Relaxed crystal structures

ZrTa2O7 (C2/c), relaxed in r2SCAN:
{"group": "C2/c", "cell": {"a": 17.792, "b": 4.908, "c": 5.634, "beta": 88.14}, "sites": [["Zr", "4d", 0.25, 0.25, 0.5], ["Ta", "8f", 0.098, 0.2507, 0.179], ["O", "8f", 0.2061, 0.5846, 0.6936], ["O", "8f", 0.1433, 0.0562, 0.4963], ["O", "8f", 0.0771, 0.5464, 0.4156], ["O", "4e", 0, 0.1047, 0.25]]}

Ta2SiO7 (C2/c), relaxed in r2SCAN:
{"group": "C2/c", "cell": {"a": 18.361, "b": 4.93, "c": 5.425, "beta": 99.63}, "sites": [["Ta", "8f", 0.1744, 0.2444, 0.2839], ["Si", "4e", 0, 0.3225, 0.25], ["O", "8f", 0.217, 0.0774, 0.6379], ["O", "8f", 0.1572, 0.5639, 0.4886], ["O", "8f", 0.0748, 0.1373, 0.2856], ["O", "4b", 0, 0.5, 0]]}

ZrNb2O7 (C2/c), relaxed in r2SCAN:
{"group": "C2/c", "cell": {"a": 17.679, "b": 4.932, "c": 5.685, "beta": 88.68}, "sites": [["Zr", "4d", 0.25, 0.25, 0.5], ["Nb", "8f", 0.098, 0.249, 0.1636], ["O", "8f", 0.2059, 0.5817, 0.695], ["O", "8f", 0.1435, 0.0564, 0.498], ["O", "8f", 0.0764, 0.5481, 0.4115], ["O", "4e", 0, 0.1091, 0.25]]}

ZrTa2O7 (Pnna), relaxed in r2SCAN:
{"group": "Pnna", "cell": {"a": 5.674, "b": 17.773, "c": 4.879}, "sites": [["Zr", "4d", 0.9574, 0.25, 0.25], ["Ta", "8e", 0.3003, 0.098, 0.2465], ["O", "8e", 0.7591, 0.2013, 0.9508], ["O", "8e", 1.0023, 0.1473, 0.4691], ["O", "8e", 0.0496, 0.0741, 0.9752], ["O", "4c", 0.25, 0, 0.4025]]}

ZrTa2O7 (Cm), relaxed in r2SCAN:
{"group": "Cm", "cell": {"a": 20.873, "b": 3.864, "c": 12.121, "beta": 119.56}, "sites": [["Ta", "2a", 0, 0, 0], ["Ta", "2a", 0.1055, 0, 0.3644], ["Ta", "2a", 0.8944, 0, 0.6345], ["Ta", "2a", 0.1846, 0, 0.0046], ["Ta", "2a", 0.8171, 0, -0.0001], ["Zr", "2a", 0.0802, 0, 0.6394], ["Zr", "2a", 0.9222, 0, 0.3648], ["Zr", "2a", 0.291, 0, 0.3692], ["Ta", "2a", 0.7099, 0, 0.6316], ["O", "2a", 0.0451, 0, 0.1929], ["O", "2a", 0.9511, 0, 0.807], ["O", "2a", 0.0985, 0, 0.015], ["O", "2a", 0.9001, 0, -0.0181], ["O", "2a", 0.129, 0, 0.8222], ["O", "2a", 0.872, 0, 0.1769], ["O", "2a", 0.2465, 0, 0.1871], ["O", "2a", 0.7555, 0, 0.8024], ["O", "2a", 0.1996, 0, 0.3798], ["O", "2a", 0.7928, 0, 0.6111], ["O", "2a", 0.0309, 0, 0.4248], ["O", "2a", 0.9721, 0, 0.5854], ["O", "2a", 0.1802, 0, 0.5952], ["O", "2a", 0.8294, 0, 0.4173], ["O", "2a", 0.377, 0, 0.5944], ["O", "2a", 0.624, 0, 0.4174], ["O", "2a", 0.2893, 0, -0.01], ["O", "2a", 0.7111, 0, 0.0022], ["O", "2a", 0.3985, 0, 0.3737], ["O", "2a", 0.6081, 0, 0.6289], ["O", "2a", 0.5003, 0, 0.0017]]}

ZrTa2O7 (C2/c), relaxed in HSEsol:
{"group": "C2/c", "cell": {"a": 17.662, "b": 4.874, "c": 5.588, "beta": 88.17}, "sites": [["Zr", "4d", 0.25, 0.25, 0.5], ["Ta", "8f", 0.0982, 0.2506, 0.1799], ["O", "8f", 0.2062, 0.5847, 0.6936], ["O", "8f", 0.1436, 0.0562, 0.4941], ["O", "8f", 0.0774, 0.5458, 0.4155], ["O", "4e", 0, 0.1047, 0.25]]}

ZrTa2O7 (Cm), relaxed in HSEsol:
{"group": "Cm", "cell": {"a": 20.715, "b": 3.842, "c": 12.018, "beta": 119.55}, "sites": [["Ta", "2a", 0, 0, 0], ["Ta", "2a", 0.1058, 0, 0.3653], ["Ta", "2a", 0.8941, 0, 0.6337], ["Ta", "2a", 0.1849, 0, 0.0045], ["Ta", "2a", 0.8168, 0, 0.0001], ["Zr", "2a", 0.0803, 0, 0.6389], ["Zr", "2a", 0.922, 0, 0.3655], ["Zr", "2a", 0.2914, 0, 0.3699], ["Ta", "2a", 0.7095, 0, 0.6309], ["O", "2a", 0.0457, 0, 0.1934], ["O", "2a", 0.9508, 0, 0.8065], ["O", "2a", 0.0983, 0, 0.014], ["O", "2a", 0.9, 0, -0.0177], ["O", "2a", 0.1293, 0, 0.8217], ["O", "2a", 0.8718, 0, 0.1776], ["O", "2a", 0.2461, 0, 0.1875], ["O", "2a", 0.7555, 0, 0.8022], ["O", "2a", 0.2002, 0, 0.3816], ["O", "2a", 0.7926, 0, 0.6102], ["O", "2a", 0.0309, 0, 0.4252], ["O", "2a", 0.9721, 0, 0.5845], ["O", "2a", 0.1795, 0, 0.5948], ["O", "2a", 0.8297, 0, 0.4173], ["O", "2a", 0.3767, 0, 0.593], ["O", "2a", 0.6243, 0, 0.4187], ["O", "2a", 0.2889, 0, -0.0098], ["O", "2a", 0.7113, 0, 0.0022], ["O", "2a", 0.398, 0, 0.3734], ["O", "2a", 0.6081, 0, 0.6289], ["O", "2a", 0.5002, 0, 0.0018]]}
